Relaxed structures from a DFT study of the recoil ejection of H from the surface of Si(111), with one OH on each top Si atom

They can include metastable forms, forms that only their symmetry keeps from distorting, and reference structures, such as a clean host or a free molecule. Many lattices were held, and may come from another functional. Learned potentials proposed many of the starting structures, and made any amorphous part.

A slab (18 H, 9 O and 54 Si atoms), relaxed in r2SCAN with the first 27 atoms held:
81
Lattice="11.531 0 0 -5.7655 9.9861 0 0 0 24.7" pbc="T T F"
H 1.922 1.11 2
H 5.765 1.11 2
H 9.609 1.11 2
H 0 4.439 2
H 3.843 4.439 2
H 7.687 4.439 2
H -1.922 7.768 2
H 1.922 7.768 2
H 5.765 7.768 2
Si 1.922 1.11 3.495
Si 5.766 1.11 3.495
Si 9.609 1.11 3.495
Si 0 4.438 3.495
Si 3.844 4.438 3.495
Si 7.687 4.438 3.495
Si -1.922 7.767 3.495
Si 1.922 7.767 3.495
Si 5.766 7.767 3.495
Si 0 0 4.28
Si 3.844 0 4.28
Si 7.687 0 4.28
Si -1.922 3.329 4.28
Si 1.922 3.329 4.28
Si 5.766 3.329 4.28
Si -3.844 6.657 4.28
Si 0 6.657 4.28
Si 3.844 6.657 4.28
Si 0 0.001 6.626
Si 3.845 0.001 6.628
Si 7.688 0 6.628
Si -1.921 3.329 6.628
Si 1.922 3.329 6.628
Si 5.766 3.329 6.629
Si -3.843 6.658 6.628
Si 0 6.658 6.629
Si 3.844 6.658 6.628
Si 0.001 2.219 7.414
Si 3.845 2.219 7.414
Si 7.689 2.219 7.411
Si -1.921 5.548 7.413
Si 1.923 5.547 7.412
Si 5.767 5.548 7.414
Si -3.842 8.877 7.411
Si 0.001 8.877 7.414
Si 3.845 8.876 7.414
Si 0.001 2.189 9.768
Si 3.845 2.19 9.768
Si 7.689 2.19 9.763
Si -1.921 5.519 9.766
Si 1.923 5.517 9.764
Si 5.767 5.519 9.768
Si -3.842 8.847 9.764
Si 0.002 8.847 9.768
Si 3.845 8.847 9.768
Si 1.924 1.071 10.541
Si 5.769 1.073 10.54
Si 9.61 1.073 10.541
Si 0.001 4.402 10.541
Si 3.845 4.402 10.541
Si 7.689 4.4 10.54
Si -1.921 7.731 10.541
Si 1.924 7.728 10.541
Si 5.769 7.731 10.541
O 1.925 0.951 12.208
O 5.773 0.962 12.207
O 9.606 0.962 12.208
O 0 4.29 12.208
O 3.845 4.291 12.208
O 7.687 4.281 12.207
O -1.924 7.618 12.208
O 1.925 7.609 12.207
O 5.772 7.62 12.208
H 1.935 1.79 12.688
H 5.791 1.804 12.681
H 9.606 1.804 12.683
H 0.004 5.132 12.683
H 3.849 5.133 12.683
H 7.69 5.12 12.686
H 1.934 8.448 12.686
H -1.929 8.46 12.683
H 5.789 8.462 12.682
